Relaxed structures: PdAl5

In PdAl5, one Pd atom in 8 was replaced by Ni, Zn or In. All runs used one cell of 48 atoms, in which the atoms and the lattice relaxed.

PdAl5 (I4/mcm), relaxed in PBEsol:
{"group": "I4/mcm", "cell": {"a": 6.336, "c": 9.98}, "sites": [["Al", "4c", 0, 0, 0], ["Al", "16l", 0.1501, 0.3499, 0.1405], ["Pd", "4a", 0, 0, 0.25]]}

PdAl5 (I4/mcm), relaxed in HISS:
{"group": "I4/mcm", "cell": {"a": 6.356, "c": 9.922}, "sites": [["Al", "4c", 0, 0, 0], ["Al", "16l", 0.1499, 0.3501, 0.1414], ["Pd", "4a", 0, 0, 0.25]]}

PdAl5 (I4/mcm), relaxed in HSE06:
{"group": "I4/mcm", "cell": {"a": 6.37, "c": 9.951}, "sites": [["Al", "4c", 0, 0, 0], ["Al", "16l", 0.1498, 0.3502, 0.1413], ["Pd", "4a", 0, 0, 0.25]]}

Ni substituting for Pd in PdAl5 (I4/mcm), 1 in 8, relaxed in r2SCAN:
{"group": "I422", "cell": {"a": 8.968, "c": 19.853}, "sites": [["Al", "4e", 0, 0, 0.1226], ["Al", "4e", 0, 0, 0.3748], ["Al", "8f", 0, 0.5, 0.1247], ["Al", "16k", 0.0964, 0.2438, 0.9467], ["Al", "16k", 0.1002, 0.2495, 0.805], ["Al", "16k", 0.1004, 0.2497, 0.3042], ["Al", "16k", 0.1018, 0.2508, 0.4457], ["Ni", "2a", 0, 0, 0], ["Pd", "2b", 0, 0, 0.5], ["Pd", "4c", 0, 0.5, 0], ["Pd", "4d", 0, 0.5, 0.25], ["Pd", "4e", 0, 0, 0.2492]]}

Ni substituting for Pd in PdAl5 (I4/mcm), 1 in 8, relaxed in PBEsol:
{"group": "I422", "cell": {"a": 8.933, "c": 19.899}, "sites": [["Al", "4e", 0, 0, 0.1226], ["Al", "4e", 0, 0, 0.3747], ["Al", "8f", 0, 0.5, 0.1247], ["Al", "16k", 0.0964, 0.2442, 0.9465], ["Al", "16k", 0.0998, 0.2497, 0.3045], ["Al", "16k", 0.1, 0.2496, 0.8055], ["Al", "16k", 0.1012, 0.2504, 0.4452], ["Ni", "2a", 0, 0, 0], ["Pd", "2b", 0, 0, 0.5], ["Pd", "4c", 0, 0.5, 0], ["Pd", "4d", 0, 0.5, 0.25], ["Pd", "4e", 0, 0, 0.2491]]}

Ni substituting for Pd in PdAl5 (I4/mcm), 1 in 8, relaxed in HISS:
{"group": "I422", "cell": {"a": 8.958, "c": 19.788}, "sites": [["Al", "4e", 0, 0, 0.1224], ["Al", "4e", 0, 0, 0.3747], ["Al", "8f", 0, 0.5, 0.1247], ["Al", "16k", 0.0965, 0.2442, 0.9468], ["Al", "16k", 0.1, 0.2494, 0.805], ["Al", "16k", 0.1004, 0.2497, 0.3041], ["Al", "16k", 0.1013, 0.2506, 0.4457], ["Ni", "2a", 0, 0, 0], ["Pd", "2b", 0, 0, 0.5], ["Pd", "4c", 0, 0.5, 0], ["Pd", "4d", 0, 0.5, 0.25], ["Pd", "4e", 0, 0, 0.2491]]}

Ni substituting for Pd in PdAl5 (I4/mcm), 1 in 8, relaxed in HSE06:
{"group": "I422", "cell": {"a": 8.979, "c": 19.847}, "sites": [["Al", "4e", 0, 0, 0.1224], ["Al", "4e", 0, 0, 0.3747], ["Al", "8f", 0, 0.5, 0.1247], ["Al", "16k", 0.0968, 0.2444, 0.9467], ["Al", "16k", 0.1002, 0.2495, 0.805], ["Al", "16k", 0.1004, 0.2497, 0.3041], ["Al", "16k", 0.1014, 0.2505, 0.4457], ["Ni", "2a", 0, 0, 0], ["Pd", "2b", 0, 0, 0.5], ["Pd", "4c", 0, 0.5, 0], ["Pd", "4d", 0, 0.5, 0.25], ["Pd", "4e", 0, 0, 0.2491]]}

Zn substituting for Pd in PdAl5 (I4/mcm), 1 in 8, relaxed in r2SCAN:
{"group": "I422", "cell": {"a": 8.964, "c": 20.089}, "sites": [["Al", "4e", 0, 0, 0.1263], ["Al", "4e", 0, 0, 0.3754], ["Al", "8f", 0, 0.5, 0.1256], ["Al", "16k", 0.0988, 0.2501, 0.8032], ["Al", "16k", 0.1002, 0.2511, 0.4455], ["Al", "16k", 0.1006, 0.2518, 0.944], ["Al", "16k", 0.1025, 0.2502, 0.305], ["Pd", "2b", 0, 0, 0.5], ["Pd", "4c", 0, 0.5, 0], ["Pd", "4d", 0, 0.5, 0.25], ["Pd", "4e", 0, 0, 0.2514], ["Zn", "2a", 0, 0, 0]]}

Zn substituting for Pd in PdAl5 (I4/mcm), 1 in 8, relaxed in PBEsol:
{"group": "I422", "cell": {"a": 8.938, "c": 20.11}, "sites": [["Al", "4e", 0, 0, 0.1262], ["Al", "4e", 0, 0, 0.3754], ["Al", "8f", 0, 0.5, 0.1257], ["Al", "16k", 0.0986, 0.2501, 0.8034], ["Al", "16k", 0.0995, 0.2509, 0.4452], ["Al", "16k", 0.1009, 0.252, 0.9438], ["Al", "16k", 0.1021, 0.2502, 0.3053], ["Pd", "2b", 0, 0, 0.5], ["Pd", "4c", 0, 0.5, 0], ["Pd", "4d", 0, 0.5, 0.25], ["Pd", "4e", 0, 0, 0.2514], ["Zn", "2a", 0, 0, 0]]}

Zn substituting for Pd in PdAl5 (I4/mcm), 1 in 8, relaxed in HISS:
{"group": "I422", "cell": {"a": 8.953, "c": 20.066}, "sites": [["Al", "4e", 0, 0, 0.1267], ["Al", "4e", 0, 0, 0.3754], ["Al", "8f", 0, 0.5, 0.1258], ["Al", "16k", 0.0987, 0.2502, 0.803], ["Al", "16k", 0.0995, 0.2509, 0.4455], ["Al", "16k", 0.1016, 0.2529, 0.9439], ["Al", "16k", 0.1025, 0.2501, 0.3051], ["Pd", "2b", 0, 0, 0.5], ["Pd", "4c", 0, 0.5, 0], ["Pd", "4d", 0, 0.5, 0.25], ["Pd", "4e", 0, 0, 0.2515], ["Zn", "2a", 0, 0, 0]]}

Zn substituting for Pd in PdAl5 (I4/mcm), 1 in 8, relaxed in HSE06:
{"group": "I422", "cell": {"a": 8.976, "c": 20.117}, "sites": [["Al", "4e", 0, 0, 0.1267], ["Al", "4e", 0, 0, 0.3754], ["Al", "8f", 0, 0.5, 0.1258], ["Al", "16k", 0.0988, 0.2502, 0.803], ["Al", "16k", 0.0995, 0.2509, 0.4455], ["Al", "16k", 0.1018, 0.253, 0.9438], ["Al", "16k", 0.1026, 0.2502, 0.3051], ["Pd", "2b", 0, 0, 0.5], ["Pd", "4c", 0, 0.5, 0], ["Pd", "4d", 0, 0.5, 0.25], ["Pd", "4e", 0, 0, 0.2515], ["Zn", "2a", 0, 0, 0]]}

In substituting for Pd in PdAl5 (I4/mcm), 1 in 8, relaxed in r2SCAN:
{"group": "I422", "cell": {"a": 9.0, "c": 20.279}, "sites": [["Al", "4e", 0, 0, 0.1307], ["Al", "4e", 0, 0, 0.3759], ["Al", "8f", 0, 0.5, 0.1266], ["Al", "16k", 0.0966, 0.2508, 0.4454], ["Al", "16k", 0.0981, 0.2508, 0.8016], ["Al", "16k", 0.1034, 0.2506, 0.3056], ["Al", "16k", 0.1096, 0.2627, 0.9406], ["In", "2a", 0, 0, 0], ["Pd", "2b", 0, 0, 0.5], ["Pd", "4c", 0, 0.5, 0], ["Pd", "4d", 0, 0.5, 0.25], ["Pd", "4e", 0, 0, 0.2534]]}

In substituting for Pd in PdAl5 (I4/mcm), 1 in 8, relaxed in PBEsol:
{"group": "I422", "cell": {"a": 8.971, "c": 20.3}, "sites": [["Al", "4e", 0, 0, 0.1309], ["Al", "4e", 0, 0, 0.3762], ["Al", "8f", 0, 0.5, 0.1266], ["Al", "16k", 0.0967, 0.2513, 0.4454], ["Al", "16k", 0.0975, 0.2506, 0.8016], ["Al", "16k", 0.1034, 0.2506, 0.3061], ["Al", "16k", 0.1087, 0.2619, 0.9402], ["In", "2a", 0, 0, 0], ["Pd", "2b", 0, 0, 0.5], ["Pd", "4c", 0, 0.5, 0], ["Pd", "4d", 0, 0.5, 0.25], ["Pd", "4e", 0, 0, 0.2538]]}

In substituting for Pd in PdAl5 (I4/mcm), 1 in 8, relaxed in HISS:
{"group": "I422", "cell": {"a": 8.983, "c": 20.257}, "sites": [["Al", "4e", 0, 0, 0.1311], ["Al", "4e", 0, 0, 0.3761], ["Al", "8f", 0, 0.5, 0.1267], ["Al", "16k", 0.0969, 0.2512, 0.4455], ["Al", "16k", 0.0978, 0.2509, 0.8014], ["Al", "16k", 0.1032, 0.2505, 0.3058], ["Al", "16k", 0.1093, 0.2623, 0.9404], ["In", "2a", 0, 0, 0], ["Pd", "2b", 0, 0, 0.5], ["Pd", "4c", 0, 0.5, 0], ["Pd", "4d", 0, 0.5, 0.25], ["Pd", "4e", 0, 0, 0.2536]]}

In substituting for Pd in PdAl5 (I4/mcm), 1 in 8, relaxed in HSE06:
{"group": "I422", "cell": {"a": 9.006, "c": 20.308}, "sites": [["Al", "4e", 0, 0, 0.1313], ["Al", "4e", 0, 0, 0.3762], ["Al", "8f", 0, 0.5, 0.1267], ["Al", "16k", 0.0971, 0.2512, 0.4455], ["Al", "16k", 0.0979, 0.2509, 0.8014], ["Al", "16k", 0.1034, 0.2506, 0.3059], ["Al", "16k", 0.1092, 0.2624, 0.9403], ["In", "2a", 0, 0, 0], ["Pd", "2b", 0, 0, 0.5], ["Pd", "4c", 0, 0.5, 0], ["Pd", "4d", 0, 0.5, 0.25], ["Pd", "4e", 0, 0, 0.2538]]}
